Relaxed structures: P63/mmc Hf(0001) on F-43m SiGe(110)

10 cells of Hf(0001) on 4 of SiGe(110), with [1-100] along [001]; the film is strained by +0.3% and −1.7% in the plane and +0.2% along its normal. The learned potential PET-MAD placed the film on the substrate, for up to three pairs of terminations. DFT then relaxed up to 6 Å on each side of the interface, with the rest of the substrate held and the rest of the film rigid, and the same atoms of each slab alone.

The strained slab of P63/mmc Hf(0001) alone (Hf50), relaxed in r2SCAN+rVV10:
50
Lattice="0 5.5305 0 -15.6426 0 0 0 0 23.04" pbc="T T F"
Hf -14.454 1.985 6.574
Hf -11.325 1.985 6.574
Hf -8.197 1.985 6.574
Hf -5.068 1.984 6.574
Hf -1.94 1.985 6.574
Hf -12.89 4.75 6.574
Hf -9.761 4.75 6.574
Hf -6.633 4.75 6.574
Hf -3.505 4.75 6.574
Hf -0.376 4.75 6.574
Hf -14.454 0.174 8.948
Hf -11.325 0.174 8.948
Hf -8.197 0.174 8.948
Hf -5.068 0.174 8.948
Hf -1.94 0.174 8.948
Hf -12.89 2.939 8.948
Hf -9.761 2.939 8.948
Hf -6.633 2.939 8.948
Hf -3.504 2.939 8.948
Hf -0.376 2.939 8.948
Hf -14.454 1.97 11.519
Hf -11.325 1.97 11.519
Hf -8.197 1.97 11.519
Hf -5.068 1.97 11.519
Hf -1.94 1.97 11.519
Hf -12.889 4.735 11.519
Hf -9.761 4.735 11.519
Hf -6.632 4.735 11.519
Hf -3.504 4.735 11.519
Hf -0.375 4.735 11.519
Hf -14.454 0.165 14.085
Hf -11.326 0.165 14.085
Hf -8.197 0.165 14.085
Hf -5.069 0.165 14.085
Hf -1.94 0.165 14.085
Hf -12.89 2.93 14.085
Hf -9.761 2.93 14.085
Hf -6.633 2.93 14.085
Hf -3.504 2.93 14.085
Hf -0.376 2.93 14.085
Hf -14.458 1.984 16.515
Hf -11.329 1.984 16.515
Hf -8.201 1.984 16.515
Hf -5.072 1.984 16.515
Hf -1.944 1.984 16.515
Hf -12.894 4.75 16.515
Hf -9.765 4.75 16.515
Hf -6.637 4.75 16.515
Hf -3.508 4.75 16.515
Hf -0.38 4.75 16.515
